Relaxed structures: Lu on InGaP2(110)

The contact is strained to fit the semiconductor's face, in one or more orientations, and the learned potential PET-MAD chose the terminations. DFT then relaxed each cell, with the semiconductor's middle held.

A periodic cell with two interfaces (Ga35In32Lu60P72), relaxed in r2SCAN:
199
Lattice="4.002 5.7136 0 -12.0061 11.4271 0 -3.5685 6.1058 41.3345" pbc="T T T"
In -2.001 2.857 0
In 2.001 2.857 0
P -4.002 4.406 0
P 0 4.406 0
In -6.003 8.57 0
In -2.001 8.57 0
P -8.004 10.119 0
P -4.002 10.119 0
In -6.003 14.284 0
P -8.004 15.833 0
Ga -4.002 5.714 2.001
Ga 0 5.714 2.001
P -6.003 7.021 2.001
P -2.001 7.021 2.001
P 2.001 7.021 2.001
Ga -8.004 11.427 2.001
Ga -4.002 11.427 2.001
P -10.005 12.735 2.001
P -6.003 12.735 2.001
Ga -8.004 17.141 2.001
In -2.001 2.857 4.002
P -4.002 4.406 4.002
P 0 4.406 4.002
In -6.003 8.57 4.002
In -2.001 8.57 4.002
P -8.004 10.119 4.002
P -4.002 10.119 4.002
In -10.005 14.284 4.002
In -6.003 14.284 4.002
P -8.004 15.833 4.002
Ga -4.002 5.714 6.003
Ga 0 5.714 6.003
P -6.003 7.021 6.003
P -2.001 7.021 6.003
P 2.001 7.021 6.003
Ga -8.004 11.427 6.003
Ga -4.002 11.427 6.003
P -10.005 12.735 6.003
P -6.003 12.735 6.003
Ga -8.004 17.141 6.003
In -6.841 14.916 7.303
P -3.393 4.456 7.833
P -8.22 9.94 7.78
In -5.978 8.545 8.01
P -4.211 10.369 8.171
Ga -2.06 6.456 8.276
P 0.367 5.316 8.441
In -10.536 13.466 8.408
In 1.784 7.978 8.617
Lu -6.524 11.752 9.198
Ga -9.671 10.941 9.347
P -8.019 14.035 9.426
Lu -8.96 16.58 9.444
Lu -0.715 10.82 9.939
In -2.996 8.563 10.003
Ga 0.513 3.78 10.348
P -5.508 7.574 10.343
Lu -0.93 6.215 10.806
P -4.959 12.929 10.979
P -8.178 10.872 11.308
Ga -3.255 11.301 11.414
Lu -9.834 12.981 11.36
Lu -6.595 15.073 11.548
P -3.004 4.897 11.943
P -8.172 17.346 11.958
Lu -1.608 2.515 12.145
Lu -7.212 8.66 12.36
P -4.749 9.807 12.687
Lu -4.246 7.157 12.879
Lu -1.457 9.27 12.858
Lu -10.49 16.047 12.881
P 0.177 6.981 13.122
Lu -6.455 11.988 13.083
P -8.42 14.114 13.322
In -2.724 11.85 14.204
Lu -1.737 5.473 14.382
In -5.865 14.648 14.526
P -12.211 14.537 14.613
Lu -7.97 16.898 14.662
P -2.565 8.114 14.979
Ga -0.374 10.738 15.077
Lu -4.805 9.802 15.252
P -7.337 10.562 15.447
Lu -9.594 13.694 15.632
Lu 0.132 8.042 15.67
Lu -3.39 13.61 16.322
Lu -11.099 16.397 16.607
Lu -3.832 7.011 16.971
Lu -9.578 10.38 17.008
Lu -2.299 10.237 17.098
Lu -6.617 12.65 17.065
Lu -12.777 13.33 17.058
Lu -8.514 15.488 18.66
Lu -1.033 6.738 18.792
Lu -5.88 9.71 18.781
Lu 0.657 9.715 18.851
Lu -10.276 12.637 18.958
Lu -3.969 12.399 19.216
Lu -11.83 15.285 19.909
Lu -4.864 6.724 19.99
Lu -9.964 18.286 19.966
Lu -2.6 9.262 20.137
Lu -5.104 15.337 20.159
Lu -7.185 12.61 20.295
Lu -2.21 5.5 21.77
Lu -7.54 16.748 21.762
Lu -9.491 13.95 21.905
Lu -6.908 8.325 22.013
Lu -4.969 11.044 21.983
Lu -0.103 8.188 22.143
Lu -1.733 10.904 22.878
Lu -10.816 16.719 22.885
Lu -3.62 8.123 23.107
Lu -12.733 14.04 23.113
Lu -8.221 11.234 23.319
Lu -6.105 14.011 23.525
P -10.664 12.415 23.823
P -8.581 15.414 23.935
P -3.617 12.377 24.026
P -3.499 5.703 24.254
P -10.773 18.803 24.514
Ga -7.185 8.965 24.816
P -1.984 9.187 25.076
Lu -1.19 6.592 25.245
Lu -4.609 10.386 25.498
Lu -8.62 17.472 25.652
Lu -9.697 13.804 25.789
Lu 0.645 9.475 26.033
Ga -12.305 15.158 25.961
Lu -1.647 11.937 26.106
In -6.97 12.469 26.076
Ga -4.657 13.212 27.046
Ga -6.22 8.77 27.169
Lu -8.651 10.281 27.185
P -6.728 17.52 27.476
P -3.545 11.236 27.826
In -10.146 15.981 27.832
Ga -3.996 7.807 27.999
In -13.404 16.782 28.033
In -10.993 18.741 28.142
P -0.04 11.006 28.347
In -7.875 14 28.459
Lu -5.875 10.975 29.092
Lu -11.778 13.533 29.16
Lu -2.129 9.492 29.346
Ga -6.741 16.149 29.519
Lu -3.258 13.447 29.599
P -8.347 10.192 29.841
P -11.789 16.058 29.823
P -4.88 8.736 30.63
Lu -3.632 6.37 30.889
P -1.297 7.644 31.131
P -5.524 12.764 31.146
P -9.614 13.336 31.153
P -9.475 18.836 31.223
Ga -3.6 11.15 31.436
Ga -7.828 11.811 31.469
Ga -7.477 17.476 31.51
Ga -11.46 17.622 31.517
P 0.432 10.637 33.249
In -5.556 14.5 33.192
In -5.598 8.944 33.26
In -1.451 8.937 33.322
In -9.592 14.684 33.283
In -9.601 20.409 33.254
P -7.63 10.46 33.392
P -7.513 16.138 33.406
P -11.583 16.236 33.41
P -3.537 10.335 33.588
Ga -3.569 6.106 35.332
P -1.567 7.414 35.332
Ga -7.57 11.819 35.332
Ga -3.568 11.819 35.332
P -9.571 13.127 35.332
P -5.569 13.127 35.332
P -1.567 13.127 35.332
Ga -11.573 17.533 35.332
Ga -7.57 17.533 35.332
P -9.571 18.841 35.332
In -5.569 8.963 37.333
In -1.567 8.963 37.333
P -7.57 10.512 37.333
P -3.568 10.512 37.333
In -9.571 14.676 37.333
In -5.569 14.676 37.333
P -11.573 16.225 37.333
P -7.57 16.225 37.333
In -9.571 20.39 37.333
P -11.573 21.939 37.333
Ga -3.569 6.106 39.334
Ga -7.57 11.819 39.334
Ga -3.568 11.819 39.334
P -9.571 13.127 39.334
P -5.569 13.127 39.334
P -1.567 13.127 39.334
Ga -11.573 17.533 39.334
Ga -7.57 17.533 39.334
P -13.574 18.841 39.334
P -9.571 18.841 39.334

A periodic cell with two interfaces (Ga35In32Lu56P71), relaxed in r2SCAN:
194
Lattice="-8.0041 5.7136 0 -4.002 -11.4271 0 -1.8182 -5.0853 39.7716" pbc="T T T"
In -6.003 -8.57 0
P -8.004 -7.021 0
P -4.002 -7.021 0
In -10.005 -2.857 0
In -6.003 -2.857 0
In -2.001 -2.857 0
P -8.004 -1.308 0
P -4.002 -1.308 0
In -6.003 2.857 0
P -8.004 4.406 0
P -6.003 -10.119 2.001
Ga -12.006 -5.714 2.001
Ga -8.004 -5.714 2.001
Ga -4.002 -5.714 2.001
P -10.005 -4.406 2.001
P -6.003 -4.406 2.001
P -2.001 -4.406 2.001
Ga -8.004 0 2.001
Ga -4.002 0 2.001
P -6.003 1.308 2.001
In -6.003 -8.57 4.002
P -8.004 -7.021 4.002
P -4.002 -7.021 4.002
In -10.005 -2.857 4.002
In -6.003 -2.857 4.002
In -2.001 -2.857 4.002
P -8.004 -1.308 4.002
P -4.002 -1.308 4.002
In -6.003 2.857 4.002
P -8.004 4.406 4.002
P -6.003 -10.119 6.003
Ga -12.006 -5.714 6.003
Ga -8.004 -5.714 6.003
Ga -4.002 -5.714 6.003
P -10.005 -4.406 6.003
P -6.003 -4.406 6.003
P -2.001 -4.406 6.003
Ga -8.004 0 6.003
Ga -4.002 0 6.003
P -6.003 1.308 6.003
P -4.122 -7.167 7.888
In -9.824 -2.848 8.028
P -3.899 -1.296 7.976
P -7.969 -1.14 8.035
P -8.114 4.473 8.034
In -6.01 -2.76 8.085
In -6.123 2.671 8.211
In -6.041 -9.056 8.291
In -1.885 -3.294 8.281
P -7.856 -6.523 8.394
Ga -5.643 -5.498 8.73
Ga -4.368 0.635 9.226
Lu -2.036 -0.918 10.136
Ga -7.835 -0.023 10.248
Lu -10.741 -6.165 10.26
Lu -8.028 -8.376 10.383
P -9.993 -3.6 10.451
Lu -3.877 -7.431 10.585
Lu -4.002 -3.704 10.583
Lu -7.551 -4.606 10.671
Ga -6.696 2.119 11.069
Ga -5.58 -9.692 11.19
P -6.635 -2.03 11.23
P -1.992 -5.582 11.359
P -5.338 -5.574 11.823
P -8.209 3.781 11.896
Lu -5.015 0.005 12.002
P -8.787 -6.535 12.186
Lu -9.013 -2.078 12.552
P -3.395 -2.011 12.587
Lu -6.549 -7.665 13.281
Lu -5.519 -11.466 13.371
In -3.747 -9.041 13.421
Lu -1.479 -3.782 13.383
P -8.102 -4.869 13.486
Lu -5.868 -3.294 13.583
Lu -10.224 -7.995 13.875
P -8.152 -10.074 14.139
In -3.887 -5.897 14.072
P -7.986 -1.89 15.048
Lu -6.598 0.402 15.176
Lu -3.693 -1.24 15.269
Lu -9.611 -4.047 15.555
Lu -6.787 -5.632 16.022
Lu -4.357 -7.953 16.177
Lu -7.578 -9.129 16.572
Lu -8.554 2.863 16.554
Lu -4.738 -11.094 16.685
Lu -3.717 -4.342 16.703
Lu -6.3 -2.344 17.124
Lu -9.352 -0.75 17.173
Lu -9.849 -6.822 17.443
Lu -3.305 -1.056 18.436
Lu -6.082 1.054 18.488
Lu -5.468 -6.736 18.717
Lu -10.858 -3.606 18.791
Lu -7.826 -4.634 19.276
Lu -5.978 -9.736 19.529
Lu -9.281 1.741 19.648
Lu -4.76 -3.558 19.822
Lu -8.508 -8.017 20.107
Lu -12.042 -6.793 20.084
Lu -7.589 -1.366 20.214
Lu -2.925 -6.47 20.528
P -2.637 -1.965 20.922
P -9.609 -3.003 21.134
Ga -10.721 -9.387 21.321
Lu -8.528 -11.451 21.644
Lu -9.55 -5.481 21.869
Ga -6.717 -3.657 21.932
P -6.917 -9.162 22.045
Lu -6.197 -6.411 22.055
Lu -4.095 -8.968 22.237
In -8.699 0.381 22.559
P -12.03 -5.806 22.724
Lu -3.39 -3.991 22.679
P -6.727 -1.396 22.914
Lu -12.581 -8.207 23.372
Lu -8.918 -8.206 23.691
Ga -3.726 -6.629 23.735
Lu -9.149 -2.464 23.828
Lu -6.155 -10.52 24.237
Ga -8.092 -5.359 24.219
Lu -5.849 -3.399 24.668
Lu -9.88 -11.032 24.861
In -3.303 -1.856 24.877
Ga -3.81 -8.666 25.33
Lu -11.002 -5.7 25.27
P -11.025 -8.567 25.497
Lu -6.148 -6.97 25.621
P -7.759 -9.346 25.882
In -3.541 -5.077 25.967
P -7.98 -3.492 26.076
P -5.465 -12.057 26.397
Lu -13.047 -8.859 27.288
In -8.709 -5.797 27.258
In -6.846 -0.734 27.441
Lu -5.625 -9.435 27.628
P -9.496 -0.154 27.552
Lu -7.774 -12.022 27.813
Lu -9.444 -8.633 27.759
Lu -9.93 -2.784 27.779
Lu -5.861 -3.861 27.978
P -6.51 -6.753 28.219
P -3.398 -3.06 29.137
P -7.816 -9.736 29.64
P -3.798 -9.525 29.646
P -11.592 -9.295 29.599
Ga -1.743 -4.832 29.704
P -8.044 -3.595 29.673
Ga -5.717 -11.211 29.813
Ga -9.914 -11.054 29.808
Ga -9.814 -5.181 29.809
Ga -5.922 -5.328 30.166
In -7.805 -13.731 31.62
In -7.894 -8.124 31.649
In -3.757 -7.992 31.686
In -7.892 -2.187 31.75
P -9.868 -0.529 31.672
In -11.777 -7.959 31.756
P -9.782 -6.431 31.796
P -9.826 -12.176 31.86
P -5.798 -12.189 31.906
P -5.876 -6.647 32.021
Ga -9.822 -10.799 33.769
Ga -5.82 -10.799 33.769
P -11.823 -9.491 33.769
P -7.821 -9.491 33.769
P -3.819 -9.491 33.769
Ga -9.822 -5.085 33.769
Ga -5.82 -5.085 33.769
Ga -1.818 -5.085 33.769
P -7.821 -3.778 33.769
P -3.819 -3.778 33.769
In -7.821 -13.656 35.77
P -9.822 -12.107 35.77
P -5.82 -12.107 35.77
In -11.823 -7.942 35.77
In -7.821 -7.942 35.77
In -3.819 -7.942 35.77
P -9.822 -6.393 35.77
P -5.82 -6.393 35.77
In -7.821 -2.228 35.77
P -9.822 -0.679 35.77
Ga -9.822 -10.799 37.771
Ga -5.82 -10.799 37.771
P -11.823 -9.491 37.771
P -7.821 -9.491 37.771
P -3.819 -9.491 37.771
Ga -9.822 -5.085 37.771
Ga -5.82 -5.085 37.771
Ga -1.818 -5.085 37.771
P -7.821 -3.778 37.771
P -3.819 -3.778 37.771

A periodic cell with two interfaces (Ga37In35Lu61P77), relaxed in r2SCAN:
210
Lattice="0 5.7136 0 -20.0101 0 0 8.3798 0.745 43.628" pbc="T T T"
In -18.009 2.857 0
In -14.007 2.857 0
In -10.005 2.857 0
In -6.003 2.857 0
In -2.001 2.857 0
P -16.008 4.406 0
P -12.006 4.406 0
P -8.004 4.406 0
P -4.002 4.406 0
P 0 4.406 0
P -18.009 1.308 2.001
P -14.007 1.308 2.001
P -10.005 1.308 2.001
P -6.003 1.308 2.001
P -2.001 1.308 2.001
Ga -16.008 5.714 2.001
Ga -12.006 5.714 2.001
Ga -8.004 5.714 2.001
Ga -4.002 5.714 2.001
Ga 0 5.714 2.001
In -18.009 2.857 4.002
In -14.007 2.857 4.002
In -10.005 2.857 4.002
In -6.003 2.857 4.002
In -2.001 2.857 4.002
P -16.008 4.406 4.002
P -12.006 4.406 4.002
P -8.004 4.406 4.002
P -4.002 4.406 4.002
P 0 4.406 4.002
P -18.009 1.308 6.003
P -14.007 1.308 6.003
P -10.005 1.308 6.003
P -6.003 1.308 6.003
P -2.001 1.308 6.003
Ga -16.008 5.714 6.003
Ga -12.006 5.714 6.003
Ga -8.004 5.714 6.003
Ga -4.002 5.714 6.003
Ga 0 5.714 6.003
P -12.016 4.343 7.928
P -7.961 4.327 7.941
P -0.056 4.361 7.888
In -9.988 2.843 8.004
In -18.005 2.906 7.999
P -4.028 4.337 8.029
P -15.989 4.422 7.981
In -5.988 2.708 8.145
In -14.045 2.805 8.057
In -2.032 2.77 8.101
Ga -11.995 5.734 9.776
Ga -0.002 5.681 9.781
Ga -16.155 5.739 9.948
P 1.929 1.48 10.049
Ga -8.133 5.431 9.967
P -14.001 1.357 10.129
P -9.97 1.385 10.051
Ga -3.948 5.487 10.079
P -5.989 1.198 10.235
P -2.032 1.327 10.203
Lu -11.985 2.163 11.819
In 0.5 4.231 11.903
P -11.852 4.883 12.035
Lu -7.888 1.498 12.124
P -16.59 4.712 12.087
In -16.285 2.067 12.154
Lu 0.024 1.424 12.265
Lu -3.928 1.76 12.296
In -9.233 4.176 12.276
P -3.902 4.54 12.346
Lu -14.29 4.761 13.419
P -13.652 1.903 13.842
P -1.884 1.713 14.073
P 1.952 1.77 14.192
P -8.485 5.764 14.311
Lu -1.867 4.512 14.368
Lu 2.006 4.612 14.461
Lu -5.693 4.759 14.476
In -6.158 1.914 14.617
Lu -11.277 5.908 14.616
Lu -8.945 3.035 15.175
Lu -15.788 1.619 15.489
Lu -0.029 1.664 15.982
Lu -3.556 1.528 16.053
Lu -12.912 3.252 16.093
Ga -15.661 4.492 16.252
P -3.671 4.385 16.508
P 0.127 4.608 16.524
P -10.548 4.408 16.921
Ga -10.743 1.623 16.968
Lu -8.16 5.891 17.138
Ga 2.24 2.982 17.219
In -13.553 0.41 17.389
Lu -6.085 2.998 17.515
Lu 2.218 5.804 18.154
Lu -1.56 5.688 18.47
Lu -5.011 5.837 18.566
Lu -9.028 2.941 18.746
Lu -15.651 2.826 18.857
Lu -3.142 2.857 18.98
Lu 0.343 2.962 19.253
Lu -11.086 5.623 19.347
Lu -12.471 2.693 19.39
Lu -14.534 5.564 20.19
Lu -6.941 1.461 20.674
Lu -5.339 3.986 21.218
Lu 2.858 1.246 21.369
Lu -8.67 4.84 21.355
Lu -3.659 1.055 21.651
Lu -10.26 2.127 21.677
Lu -0.35 1.043 21.833
Lu -1.912 3.983 21.769
Lu -14.038 2.542 22.257
Lu 1.684 3.986 22.354
Lu -12.165 5.298 22.502
Lu -7.587 2.865 23.617
P 3.63 2.525 23.74
Lu 4.521 5.471 23.856
Lu -5.916 5.865 24.062
Lu -4.087 3.092 24.332
Lu -9.316 5.814 24.331
Lu 1.393 0.72 24.592
Lu -11.013 2.951 24.629
Lu -0.697 3.187 24.727
Lu -2.287 5.994 24.86
Lu -14.444 2.763 25.577
Lu -12.636 5.669 25.894
Lu 2.326 3.63 26.043
Ga -7.547 1.606 26.055
P -4.622 4.872 26.298
P -10.125 4.778 26.625
P -0.107 4.856 26.705
P -2.462 2.115 26.821
P -12.229 2.49 26.936
Lu 3.815 0.686 27.304
Lu -5.059 1.632 27.343
Lu -7.585 4.214 27.6
Lu -9.831 1.459 27.714
Lu 0.106 1.649 27.687
Lu -2.525 4.603 28.005
In 4.468 3.589 28.357
Lu -11.668 4.279 28.845
In -13.449 1.238 28.933
P 2.338 2.093 29.295
P -5.78 3.032 29.502
P -9.444 3.099 29.743
In -5.859 5.7 29.801
Lu 2.13 5.038 30.032
Ga -1.05 0.805 30.111
Ga -9.233 5.57 30.076
Lu -4.017 2.179 31.229
In -3.075 5.061 31.225
Lu -11.306 1.845 31.268
Lu 4.249 2.312 31.359
Lu -7.587 2.7 31.548
Ga -1.173 3.002 31.459
P 4.362 5.17 31.638
In -12.998 4.56 31.654
P 0.045 5.033 31.705
P -7.579 5.439 31.733
P 6.379 2.208 33.317
P 2.35 2.038 33.389
P -9.67 2.03 33.506
P -5.606 2.09 33.508
P -1.628 2.055 33.632
Ga -3.562 0.594 33.663
Ga 0.348 0.664 33.657
Ga -11.801 6.212 33.687
Ga 4.198 6.275 33.745
Ga -7.64 0.743 33.846
In -9.684 3.547 35.549
In 2.361 3.486 35.498
In 6.358 3.507 35.525
In -5.586 3.564 35.572
In -1.589 3.609 35.608
P -11.68 5.099 35.711
P -7.636 5.073 35.699
P -3.615 5.126 35.669
P 0.42 5.125 35.663
P 4.369 5.068 35.7
Ga -11.63 0.745 37.625
Ga -7.628 0.745 37.625
Ga -3.626 0.745 37.625
Ga 0.376 0.745 37.625
Ga 4.378 0.745 37.625
P -9.629 2.053 37.625
P -5.627 2.053 37.625
P -1.625 2.053 37.625
P 2.377 2.053 37.625
P 6.379 2.053 37.625
In -9.629 3.602 39.626
In -5.627 3.602 39.626
In -1.625 3.602 39.626
In 2.377 3.602 39.626
In 6.379 3.602 39.626
P -11.63 5.151 39.626
P -7.628 5.151 39.626
P -3.626 5.151 39.626
P 0.376 5.151 39.626
P 4.378 5.151 39.626
Ga -11.63 0.745 41.627
Ga -7.628 0.745 41.627
Ga -3.626 0.745 41.627
Ga 0.376 0.745 41.627
Ga 4.378 0.745 41.627
P -9.629 2.053 41.627
P -5.627 2.053 41.627
P -1.625 2.053 41.627
P 2.377 2.053 41.627
P 6.379 2.053 41.627
